Relaxed structures: P-3m1 Pr2O2S(0001) on Fm-3m CeO2(111)

1 cell of Pr2O2S(0001) on 1 of CeO2(111), with [2-1-10] along [10-1]; the film is strained by −4.1% and −4.1% in the plane and +3.9% along its normal. The learned potential PET-MAD placed the film on the substrate, for up to three pairs of terminations. DFT then relaxed up to 6 Å on each side of the interface, with the rest of the substrate held and the rest of the film rigid, and the same atoms of each slab alone.

The interface (6 Ce, 18 O, 6 Pr and 3 S atoms), relaxed in r2SCAN+rVV10:
33
Lattice="3.8341 0 0 -1.917 3.3204 0 0 0 51.84" pbc="T T F"
O 0.004 0.002 6.61
Ce 1.919 1.106 7.365
O 0.002 2.215 8.164
O 1.918 1.107 9.685
Ce -0.002 2.216 10.481
O 0 0 11.255
O 0 2.214 12.818
Ce 0 0 13.6
O 1.917 1.107 14.383
O 0 0 15.948
Ce 1.917 1.107 16.731
O 0 2.214 17.513
O 1.917 1.107 19.078
Ce -0.001 2.213 19.861
O 3.834 0 20.646
O 0 2.213 22.204
Ce 0 0 22.989
O 1.917 1.107 23.742
O 3.833 0 25.442
Pr 1.916 1.107 26.148
S -0.001 2.214 28.132
Pr 3.833 0 30.116
O 1.916 1.107 30.799
O 3.832 0.001 32.595
Pr 1.915 1.108 33.275
S -0.001 2.215 35.262
Pr 3.833 0.001 37.249
O 1.916 1.107 37.928
O 3.832 0.001 39.724
Pr 1.912 1.107 40.431
S -0.005 2.217 42.448
Pr 3.828 0.002 44.473
O 1.911 1.107 45.14

The strained slab of P-3m1 Pr2O2S(0001) alone (6 O, 6 Pr and 3 S atoms), relaxed in r2SCAN+rVV10:
15
Lattice="3.8341 0 0 -1.917 3.3204 0 0 0 33.6" pbc="T T F"
O 3.831 0.001 7.01
Pr 1.914 1.108 7.689
S -0.003 2.214 9.673
Pr 3.831 0 11.656
O 1.914 1.107 12.338
O 3.83 0.001 14.134
Pr 1.913 1.108 14.813
S -0.003 2.215 16.8
Pr 3.831 0.001 18.788
O 1.914 1.107 19.467
O 3.83 0.001 21.263
Pr 1.91 1.107 21.97
S -0.007 2.217 23.986
Pr 3.826 0.002 26.012
O 1.909 1.107 26.678
